Relaxed crystal structures

Hf2Ti3C4 (C2/m), relaxed in r2SCAN:
{"group": "C2/m", "cell": {"a": 10.311, "b": 3.152, "c": 7.702, "beta": 118.15}, "sites": [["Hf", "4i", 0.3988, 0, 0.6108], ["Ti", "2a", 0, 0, 0], ["Ti", "4i", 0.2109, 0, 0.8214], ["C", "4i", 0.2008, 0, 0.2955], ["C", "4i", 0.3953, 0, 0.096]]}

HfMn2Be3 (P6/mmm), relaxed in r2SCAN:
{"group": "P6/mmm", "cell": {"a": 4.769, "c": 3.759}, "sites": [["Hf", "1a", 0, 0, 0], ["Mn", "2c", "1/3", "2/3", 0], ["Be", "3g", 0.5, 0, 0.5]]}

HfMn2Be3 (P6/mmm), no spin, relaxed in r2SCAN:
{"group": "P6/mmm", "cell": {"a": 4.57, "c": 3.752}, "sites": [["Hf", "1a", 0, 0, 0], ["Mn", "2c", "1/3", "2/3", 0], ["Be", "3g", 0.5, 0, 0.5]]}

HfMn2H2 (I-4), relaxed in r2SCAN:
{"group": "I-4", "cell": {"a": 5.349, "c": 7.483}, "sites": [["Hf", "2a", 0, 0, 0], ["Hf", "2c", 0, 0.5, 0.25], ["Mn", "8g", 0.4965, 0.7565, 0.1117], ["H", "8g", 0.1855, 0.8177, 0.1948]]}

Hf2V3MnH2 (C2/m), relaxed in r2SCAN:
{"group": "C2/m", "cell": {"a": 8.976, "b": 5.253, "c": 5.227, "beta": 124.41}, "sites": [["Hf", "4i", 0.3685, 0, 0.608], ["Mn", "2a", 0, 0, 0], ["V", "2c", 0, 0, 0.5], ["V", "4e", 0.25, 0.25, 0], ["H", "4i", 0.3844, 0, 0.0055]]}

HfTi2Mn2H2 (I4/mmm), relaxed in r2SCAN:
{"group": "I4/mmm", "cell": {"a": 3.226, "c": 16.852}, "sites": [["Hf", "2a", 0, 0, 0], ["Ti", "4e", 0, 0, 0.1915], ["Mn", "4e", 0, 0, 0.3991], ["H", "4d", 0, 0.5, 0.25]]}

ScHfMnBe (F-43m), relaxed in r2SCAN:
{"group": "F-43m", "cell": {"a": 6.491}, "sites": [["Mn", "4a", 0, 0, 0], ["Be", "4b", 0.5, 0.5, 0.5], ["Hf", "4c", 0.25, 0.25, 0.25], ["Sc", "4d", 0.75, 0.75, 0.75]]}

Hf2Mn3SiH3 (R3m), relaxed in r2SCAN:
{"group": "R3m", "cell": {"a": 5.168, "c": 12.372}, "sites": [["Si", "3a", 0, 0, 0], ["Hf", "3a", 0, 0, 0.3795], ["Hf", "3a", 0, 0, 0.6289], ["Mn", "9b", 0.8271, 0.1729, 0.1595], ["H", "9b", 0.1281, 0.8719, 0.2408]]}

HfTiMn3SiH3 (R3m), relaxed in PBEsol:
{"group": "R3m", "cell": {"a": 5.02, "c": 11.921}, "sites": [["Si", "3a", 0, 0, 0], ["Hf", "3a", 0, 0, 0.3778], ["Ti", "3a", 0, 0, 0.6286], ["Mn", "9b", 0.8242, 0.1758, 0.158], ["H", "9b", 0.1372, 0.8628, 0.2373]]}

HfTaCrMn2SiH3 (Cm), relaxed in r2SCAN:
{"group": "Cm", "cell": {"a": 8.845, "b": 5.134, "c": 5.092, "beta": 125.71}, "sites": [["Si", "2a", 0, 0, 0], ["Hf", "2a", 0.3847, 0, 0.1186], ["Ta", "2a", 0.6306, 0, 0.8624], ["Cr", "2a", 0.9827, 0, 0.4669], ["Mn", "4b", 0.2519, 0.257, 0.4648], ["H", "2a", 0.3826, 0, 0.7229], ["H", "4b", 0.1794, 0.198, 0.7168]]}

HfFeCoH3 (C2), relaxed in PBEsol:
{"group": "C2", "cell": {"a": 7.167, "b": 7.534, "c": 4.932, "beta": 134.42}, "sites": [["Hf", "2a", 0, 0, 0], ["Hf", "2b", 0, 0.274, 0.5], ["Fe", "4c", 0.4964, 0.1141, 0.7409], ["Co", "4c", 0.7464, 0.8797, 0.2547], ["H", "4c", 0.2047, 0.1987, 0.3788], ["H", "4c", 0.1588, 0.8035, -0.0568], ["H", "4c", 0.8028, 0.061, 0.1501]]}

ScHfMn2Be2 (Imm2), no spin, relaxed in r2SCAN:
{"group": "Imm2", "cell": {"a": 4.843, "b": 4.678, "c": 6.939}, "sites": [["Hf", "2a", 0, 0, 0], ["Sc", "2b", 0, 0.5, 0.2639], ["Mn", "4d", 0, 0.2475, 0.6363], ["Be", "4c", 0.2525, 0, 0.386]]}

HfTiMn3SiH3 (P63mc), relaxed in PBEsol:
{"group": "P6_3mc", "cell": {"a": 5.052, "c": 7.899}, "sites": [["Si", "2a", 0, 0, 0], ["Hf", "2b", "1/3", "2/3", 0.0574], ["Ti", "2b", "1/3", "2/3", 0.4592], ["Mn", "6c", 0.835, 0.165, 0.2492], ["H", "6c", 0.4663, 0.5337, 0.27]]}

HfFeAlH (C2/m), relaxed in r2SCAN:
{"group": "C2/m", "cell": {"a": 8.986, "b": 5.091, "c": 5.228, "beta": 124.96}, "sites": [["Hf", "4i", 0.37, 0, 0.6111], ["Al", "2a", 0, 0, 0], ["Al", "2c", 0, 0, 0.5], ["Fe", "4e", 0.25, 0.25, 0], ["H", "4i", 0.3764, 0, 0.0019]]}

Hf2Fe2BeSiH2 (C2/m), relaxed in PBEsol:
{"group": "C2/m", "cell": {"a": 8.534, "b": 4.962, "c": 4.883, "beta": 124.61}, "sites": [["Hf", "4i", 0.3648, 0, 0.5959], ["Si", "2a", 0, 0, 0], ["Be", "2c", 0, 0, 0.5], ["Fe", "4e", 0.25, 0.25, 0], ["H", "4i", 0.3727, 0, 0.0086]]}

HfMnSiH (Pnma), no spin, relaxed in r2SCAN:
{"group": "Pnma", "cell": {"a": 6.352, "b": 3.989, "c": 7.178}, "sites": [["Hf", "4c", -0.0095, 0.25, 0.7022], ["Mn", "4c", 0.1659, 0.25, 0.0577], ["Si", "4c", 0.7994, 0.25, 0.1099], ["H", "4c", 0.4156, 0.25, 0.08]]}

HfMnSiH (P4/nmm), relaxed in r2SCAN:
{"group": "P4/nmm", "origin": 2, "cell": {"a": 3.683, "c": 6.966}, "sites": [["H", "2a", 0.75, 0.25, 0], ["Mn", "2b", 0.75, 0.25, 0.5], ["Hf", "2c", 0.25, 0.25, 0.1494], ["Si", "2c", 0.25, 0.25, 0.7143]]}
